Relaxed crystal structures

MnGe4Te5 (Cm), relaxed in r2SCAN:
{"group": "Im", "cell": {"a": 4.328, "b": 4.177, "c": 29.866, "beta": 91.83}, "sites": [["Mn", "2a", 0.015, 0, 0.999], ["Ge", "2a", 0.0809, 0, 0.1979], ["Ge", "2a", 0.0683, 0, 0.3972], ["Ge", "2a", 0.0762, 0, 0.5948], ["Ge", "2a", 0.0716, 0, 0.7969], ["Te", "2a", 0.0097, 0, 0.098], ["Te", "2a", 0.0073, 0, 0.3009], ["Te", "2a", 0.0087, 0, 0.5014], ["Te", "2a", 0.0103, 0, 0.7011], ["Te", "2a", -0.0028, 0, 0.9036]]}

MnSn4Te5 (Pmn21), relaxed in r2SCAN:
{"group": "Pmn2_1", "cell": {"a": 4.49, "b": 32.398, "c": 4.551}, "sites": [["Mn", "2a", 0, 0.0006, 0.5], ["Te", "2a", 0, 0.0482, 0.0001], ["Sn", "2a", 0, 0.16, 0.0468], ["Te", "2a", 0.5, 0.1544, 0.4976], ["Sn", "2a", 0.5, 0.2474, 0.5331], ["Te", "2a", 0, 0.2517, -0.0003], ["Sn", "2a", 0, 0.3554, 0.0484], ["Te", "2a", 0.5, 0.3527, 0.5016], ["Sn", "2a", 0.5, 0.4476, 0.5443], ["Te", "2a", 0, 0.45, 0.0027]]}

MnGe4Te5 (Pmn21), relaxed in r2SCAN:
{"group": "Pmn2_1", "cell": {"a": 4.197, "b": 31.226, "c": 4.446}, "sites": [["Mn", "2a", 0, 0.0025, 0.5], ["Te", "2a", 0, 0.0529, 0.0001], ["Ge", "2a", 0, 0.1671, 0.0873], ["Te", "2a", 0.5, 0.1602, 0.5004], ["Ge", "2a", 0.5, 0.2492, 0.5826], ["Te", "2a", 0, 0.255, 0.0034], ["Ge", "2a", 0, 0.3601, 0.0942], ["Te", "2a", 0.5, 0.3556, 0.5083], ["Ge", "2a", 0.5, 0.446, 0.5934], ["Te", "2a", 0, 0.4503, 0.0097]]}

MnGe4Te5 (P3m1), relaxed in r2SCAN:
{"group": "P3m1", "cell": {"a": 4.089, "c": 41.384}, "sites": [["Mn", "1b", "1/3", "2/3", 0.0199], ["Mn", "1c", "2/3", "1/3", 0.9844], ["Te", "1c", "2/3", "1/3", 0.0497], ["Te", "1b", "1/3", "2/3", 0.9546], ["Te", "1a", 0, 0, 0.1382], ["Ge", "1c", "2/3", "1/3", 0.1734], ["Ge", "1b", "1/3", "2/3", 0.219], ["Te", "1a", 0, 0, 0.2542], ["Te", "1b", "1/3", "2/3", 0.342], ["Ge", "1c", "2/3", "1/3", 0.3772], ["Ge", "1a", 0, 0, 0.4225], ["Te", "1b", "1/3", "2/3", 0.4577], ["Te", "1c", "2/3", "1/3", 0.5462], ["Ge", "1a", 0, 0, 0.5813], ["Ge", "1b", "1/3", "2/3", 0.6266], ["Te", "1c", "2/3", "1/3", 0.6618], ["Te", "1a", 0, 0, 0.7502], ["Ge", "1b", "1/3", "2/3", 0.7854], ["Ge", "1c", "2/3", "1/3", 0.8308], ["Te", "1a", 0, 0, 0.8659]]}

K3Mn10Ge2As5 (P4mm), relaxed in r2SCAN:
{"group": "P4mm", "cell": {"a": 4.234, "c": 23.918}, "sites": [["As", "1a", 0, 0, 0], ["Mn", "2c", 0.5, 0, 0.0623], ["Ge", "1b", 0.5, 0.5, 0.1234], ["Mn", "2c", 0.5, 0, 0.187], ["As", "1a", 0, 0, 0.2455], ["K", "1b", 0.5, 0.5, 0.3262], ["As", "1a", 0, 0, 0.4165], ["Mn", "2c", 0.5, 0, 0.4728], ["As", "1b", 0.5, 0.5, 0.5392], ["Mn", "2c", 0.5, 0, 0.6023], ["Ge", "1a", 0, 0, 0.6632], ["Mn", "2c", 0.5, 0, 0.7254], ["As", "1b", 0.5, 0.5, 0.7869], ["K", "1a", 0, 0, 0.8458], ["K", "1b", 0.5, 0.5, 0.9455]]}

MnAs8Te (Cmc21), relaxed in r2SCAN:
{"group": "Cmc2_1", "cell": {"a": 3.759, "b": 59.614, "c": 4.561}, "sites": [["Mn", "4a", 0, 0.2461, 0.35], ["Te", "4a", 0, 0.2214, 0.8498], ["As", "4a", 0, 0.0276, 0.8213], ["As", "4a", 0.5, 0.0277, 0.4602], ["As", "4a", 0, 0.0677, -0.0399], ["As", "4a", 0.5, 0.0678, 0.3212], ["As", "4a", 0.5, 0.1224, 0.8195], ["As", "4a", 0, 0.1228, 0.4585], ["As", "4a", 0.5, 0.1624, -0.0428], ["As", "4a", 0, 0.1628, 0.3195]]}

MnAs8Te (P21/m), relaxed in r2SCAN:
{"group": "P2_1/m", "cell": {"a": 4.556, "b": 3.762, "c": 29.88, "beta": 93.67}, "sites": [["Mn", "2e", 0.7473, 0.75, 0.4922], ["Te", "2e", 0.2269, 0.75, 0.4429], ["As", "2e", 0.0923, 0.75, 0.0551], ["As", "2e", 0.4536, 0.25, 0.0552], ["As", "2e", 0.9873, 0.75, 0.1351], ["As", "2e", 0.626, 0.25, 0.1352], ["As", "2e", 0.1739, 0.25, 0.2452], ["As", "2e", 0.5355, 0.75, 0.246], ["As", "2e", 0.07, 0.25, 0.3251], ["As", "2e", 0.7078, 0.75, 0.326]]}

MnAs8Te (Pc), relaxed in r2SCAN:
{"group": "Pn", "cell": {"a": 7.333, "b": 14.991, "c": 4.666, "beta": 90.12}, "sites": [["Mn", "2a", 0.25, 0.4509, 0.55], ["Te", "2a", 0.6007, 0.4986, 0.5487], ["As", "2a", 0.0041, 0.1066, 0.9219], ["As", "2a", 0.5048, 0.1124, 0.9235], ["As", "2a", 0.2539, 0.1144, 0.5685], ["As", "2a", 0.7531, 0.1101, 0.5638], ["As", "2a", -0.0014, 0.2673, 0.053], ["As", "2a", 0.5085, 0.2722, 0.0622], ["As", "2a", 0.2513, 0.2733, 0.4057], ["As", "2a", 0.7566, 0.271, 0.4266]]}
